Relaxed surfaces of Au3Hf6Os4 (I4/mmm)

Miller indices refer to the conventional cell with roughly a = 3.3 Å, c = 42.1 Å. A slab's termination, or an adsorbate's site, needn't be the most stable one. Unless it was free, the lattice is the bulk crystal's, which may come from another functional.

A (001) slab (Au3Hf6Os4), relaxed in r2SCAN:
13
Lattice="3.2674 0 0 0 3.2674 0 0 0 34.9421" pbc="T T F"
Au 0 0 7.336
Hf 1.634 1.634 9.091
Os 0 0 10.73
Hf 1.634 1.634 12.371
Os 0 0 14.016
Hf 1.634 1.634 15.624
Au 0 0 17.471
Hf 1.634 1.634 19.318
Os 0 0 20.927
Hf 1.634 1.634 22.572
Os 0 0 24.212
Hf 1.634 1.634 25.851
Au 0 0 27.606
